Relaxed structures from a DFT study of atomic H adsorbed on Mo(110) precovered with 12.5 CO per nm²

They can include metastable forms and reference structures, such as a clean host or a free molecule. Learned potentials proposed many of the starting structures, and made any amorphous part.

A slab (C14HMo64O14), relaxed in rev-vdW-DF2 with the first 32 atoms held:
93
Lattice="10.9074 0 0 -3.6358 10.2836 0 0 0 22.5" pbc="T T F"
Mo 0 0 6
Mo 2.727 0 6
Mo 5.454 0 6
Mo 8.181 0 6
Mo -0.909 2.571 6
Mo 1.818 2.571 6
Mo 4.545 2.571 6
Mo 7.272 2.571 6
Mo -1.818 5.142 6
Mo 0.909 5.142 6
Mo 3.636 5.142 6
Mo 6.363 5.142 6
Mo -2.727 7.713 6
Mo 0 7.713 6
Mo 2.727 7.713 6
Mo 5.454 7.713 6
Mo 0.909 1.285 8.226
Mo 3.636 1.285 8.226
Mo 6.363 1.285 8.226
Mo 9.089 1.285 8.226
Mo 0 3.856 8.226
Mo 2.727 3.856 8.226
Mo 5.454 3.856 8.226
Mo 8.181 3.856 8.226
Mo -0.909 6.427 8.226
Mo 1.818 6.427 8.226
Mo 4.545 6.427 8.226
Mo 7.272 6.427 8.226
Mo -1.818 8.998 8.226
Mo 0.909 8.998 8.226
Mo 3.636 8.998 8.226
Mo 6.363 8.998 8.226
Mo 0.926 5.123 10.443
Mo 6.38 5.121 10.437
Mo 2.713 7.733 10.442
Mo 8.166 7.73 10.437
Mo 2.728 0.017 10.476
Mo 8.182 0.017 10.471
Mo 1.809 2.579 10.456
Mo 4.547 2.554 10.477
Mo 7.263 2.58 10.455
Mo 10.002 2.555 10.475
Mo -1.804 5.156 10.454
Mo 3.649 5.158 10.453
Mo -0.019 7.698 10.455
Mo 5.445 7.7 10.451
Mo -3.622 10.273 10.457
Mo 1.83 10.274 10.459
Mo 3.642 1.285 12.64
Mo 9.093 1.282 12.631
Mo -0.912 6.428 12.61
Mo 4.574 6.431 12.605
Mo 7.274 6.425 12.629
Mo 1.797 6.454 12.646
Mo 2.711 3.797 12.685
Mo 8.178 3.818 12.685
Mo -0.006 3.881 12.709
Mo 5.483 3.872 12.715
Mo -1.816 8.969 12.707
Mo 0.927 9.042 12.689
Mo 3.643 8.973 12.709
Mo 6.369 9.027 12.677
Mo 0.91 1.284 12.777
Mo 6.37 1.28 12.771
H 3.071 5.511 13.572
C 2.01 0.622 14.404
C 7.486 0.612 14.392
C -0.198 1.914 14.406
C 5.258 1.945 14.394
C -0.667 4.672 14.454
C 4.968 4.664 14.509
C 4.216 8.12 14.455
C -1.236 8.164 14.47
C 7.694 3.546 14.652
C 2.246 3.552 14.659
C 7.312 6.404 14.684
C 1.503 6.636 14.663
C 6.834 9.235 14.656
C 1.353 9.38 14.657
O 2.324 0.537 15.529
O 7.804 0.518 15.515
O -0.524 2.007 15.527
O 4.936 2.035 15.517
O 4.773 4.942 15.62
O -0.849 4.952 15.571
O 4.372 7.806 15.567
O -1.08 7.9 15.594
O 7.558 3.411 15.79
O 2.098 3.481 15.801
O 7.329 6.397 15.834
O 1.482 6.609 15.812
O 6.971 9.352 15.796
O 1.487 9.522 15.795

A slab (C14HMo64O14), relaxed in rev-vdW-DF2 with the first 32 atoms held:
93
Lattice="10.9074 0 0 -3.6358 10.2836 0 0 0 22.5" pbc="T T F"
Mo 0 0 6
Mo 2.727 0 6
Mo 5.454 0 6
Mo 8.181 0 6
Mo -0.909 2.571 6
Mo 1.818 2.571 6
Mo 4.545 2.571 6
Mo 7.272 2.571 6
Mo -1.818 5.142 6
Mo 0.909 5.142 6
Mo 3.636 5.142 6
Mo 6.363 5.142 6
Mo -2.727 7.713 6
Mo 0 7.713 6
Mo 2.727 7.713 6
Mo 5.454 7.713 6
Mo 0.909 1.285 8.226
Mo 3.636 1.285 8.226
Mo 6.363 1.285 8.226
Mo 9.089 1.285 8.226
Mo 0 3.856 8.226
Mo 2.727 3.856 8.226
Mo 5.454 3.856 8.226
Mo 8.181 3.856 8.226
Mo -0.909 6.427 8.226
Mo 1.818 6.427 8.226
Mo 4.545 6.427 8.226
Mo 7.272 6.427 8.226
Mo -1.818 8.998 8.226
Mo 0.909 8.998 8.226
Mo 3.636 8.998 8.226
Mo 6.363 8.998 8.226
Mo 0.003 0.004 10.442
Mo -1.817 5.143 10.433
Mo 6.381 5.124 10.445
Mo 0.01 7.701 10.424
Mo 2.718 7.729 10.437
Mo 1.828 10.277 10.447
Mo 2.715 0.006 10.484
Mo 8.183 0.018 10.469
Mo 1.804 2.577 10.456
Mo 4.543 2.552 10.481
Mo 7.257 2.579 10.452
Mo 9.997 2.555 10.475
Mo 0.91 5.137 10.457
Mo 3.648 5.157 10.452
Mo -2.714 7.727 10.467
Mo 5.448 7.694 10.455
Mo 3.635 1.269 12.64
Mo 9.078 1.274 12.63
Mo 4.565 6.423 12.604
Mo -1.8 9.003 12.619
Mo 2.694 3.793 12.69
Mo 8.174 3.814 12.687
Mo -0.024 3.877 12.716
Mo 5.468 3.857 12.717
Mo 1.806 6.441 12.654
Mo 7.277 6.397 12.663
Mo -0.894 6.454 12.695
Mo 0.922 9.018 12.655
Mo 3.63 8.961 12.701
Mo 6.38 9.017 12.652
Mo 0.888 1.281 12.771
Mo 6.366 1.265 12.772
H 3.069 5.514 13.589
C 1.961 0.559 14.371
C 7.423 0.612 14.421
C -0.249 1.891 14.392
C 5.216 1.859 14.39
C -1.395 7.377 14.438
C 4.817 4.546 14.507
C -0.7 4.617 14.496
C 4.05 8.092 14.484
C 2.157 3.496 14.637
C 7.589 3.641 14.638
C 6.871 6.492 14.664
C 1.407 6.577 14.658
C 1.103 9.306 14.677
C 6.696 9.278 14.655
O 2.251 0.362 15.488
O 7.728 0.513 15.546
O 4.888 1.944 15.513
O -0.584 1.968 15.511
O -0.853 4.77 15.641
O 4.584 4.799 15.617
O -1.516 7.7 15.554
O 4.155 7.785 15.602
O 1.998 3.397 15.777
O 7.427 3.529 15.777
O 1.354 6.541 15.807
O 6.759 6.497 15.81
O 1.189 9.43 15.818
O 6.811 9.407 15.794
